Relaxed structures from a DFT study of the aqueous cleavage of the Si-O bond of Si(OH)2F-OSi(OH)3 (a cluster model of SiO2) by HF; 3 further explicit waters

They can include metastable forms and fragments. Learned potentials proposed many of the starting structures.

The reactants' complex (2 F, 12 H, 9 O and 2 Si atoms, singlet), relaxed in B3LYP-D4 in a continuum of water:
25
pbc="F F F"
O -1.031 -1.17 -2.019
Si 0.584 -1.092 -1.969
O 1.256 -1.961 -3.174
O 1.02 0.471 -2.234
O 1.153 -1.601 -0.531
Si 1.105 -1.686 1.086
O 1.811 -0.4 1.769
O -0.38 -1.999 1.639
F 2.027 -2.941 1.486
F -2.196 -0.828 0.257
O -1.688 1.49 0.773
O -0.517 2.521 -1.253
O 0.135 1.521 2.703
H -1.544 -1.044 -1.171
H 1.175 -2.927 -3.165
H 1.96 0.706 -2.28
H -1.153 -1.593 1.148
H 0.039 1.818 -1.667
H 1.237 0.318 2.136
H -1.234 1.903 -0.054
H -1.021 1.507 1.523
H -1.923 0.486 0.556
H -1.141 2.8 -1.941
H -0.222 1.306 3.582
H 0.546 2.396 2.8

The products' complex (2 F, 12 H, 9 O and 2 Si atoms, singlet), relaxed in B3LYP-D4 in a continuum of water:
25
pbc="F F F"
O -1.699 -0.64 -1.908
Si -1.125 0.822 -1.401
O 0.49 0.914 -1.606
O -1.801 2.09 -2.171
O -1.591 0.963 0.157
Si 1.486 1.795 1.852
O 0.06 2.499 1.622
O 1.496 0.189 1.855
F 2.022 2.298 3.272
F 2.559 2.359 0.802
O -1.18 -1.064 1.798
O -0.542 -2.696 -0.354
O 1.723 -1.188 -0.363
H -1.569 -0.887 -2.837
H 1.034 0.159 -1.273
H -1.415 2.405 -3.002
H -1.055 -2.167 -1.003
H -0.694 -3.627 -0.574
H -0.626 2.016 1.089
H -0.988 -1.795 1.168
H -1.532 0.163 0.766
H 1.649 -0.351 1.021
H -0.298 -0.759 2.083
H 2.563 -1.6 -0.617
H 1.034 -1.899 -0.378

An intermediate (2 F, 12 H, 9 O and 2 Si atoms, singlet), relaxed in B3LYP-D4 in a continuum of water:
25
pbc="F F F"
O 1.839 -2.21 1.508
Si 0.332 -1.592 1.349
O -0.759 -2.705 1.834
O 0.08 -0.281 2.321
O 0.078 -1.053 -0.147
Si 0.856 -0.539 -1.528
O 1.509 1.011 -1.546
O 0.937 -1.561 -2.839
F -0.63 0.144 -2.104
F 2.372 -1.175 -0.982
O -1.257 1.77 1.337
O 0.416 3.012 -0.1
O -2.697 0.69 -0.468
H 2.425 -1.971 0.765
H -0.666 -3.619 1.526
H 0.08 -0.382 3.286
H 2.448 1.031 -1.305
H 0.191 -1.474 -3.45
H -0.573 2.312 0.766
H -0.746 1.022 1.772
H -1.895 1.325 0.656
H 0.803 2.315 -0.695
H -0.018 3.651 -0.687
H -3.129 -0.127 -0.172
H -1.994 0.404 -1.096

An intermediate (2 F, 12 H, 9 O and 2 Si atoms, singlet), relaxed in B3LYP-D4 in a continuum of water:
25
pbc="F F F"
O -0.803 -2.18 -1.457
Si -0.909 -1.564 0.048
O -1.003 -2.787 1.117
O -2.203 -0.595 0.122
O 0.478 -0.663 0.33
Si 1.082 0.205 1.881
O 0.736 1.638 1.109
O -0.056 -0.684 2.69
F 2.539 -0.454 1.571
F 1.66 0.959 3.271
O -0.13 1.294 -2.957
O 1.795 -0.02 -1.661
O -1.396 1.87 -0.58
H -0.134 -2.852 -1.657
H -0.811 -2.501 2.029
H -2.062 0.351 -0.149
H 0.958 2.432 1.619
H -0.111 -0.523 3.644
H -0.667 1.545 -2.167
H 1.126 0.449 -2.241
H -1.926 2.669 -0.438
H 1.066 -0.42 -0.537
H 2.102 -0.788 -2.168
H -0.633 1.924 0.047
H -0.696 0.694 -3.467
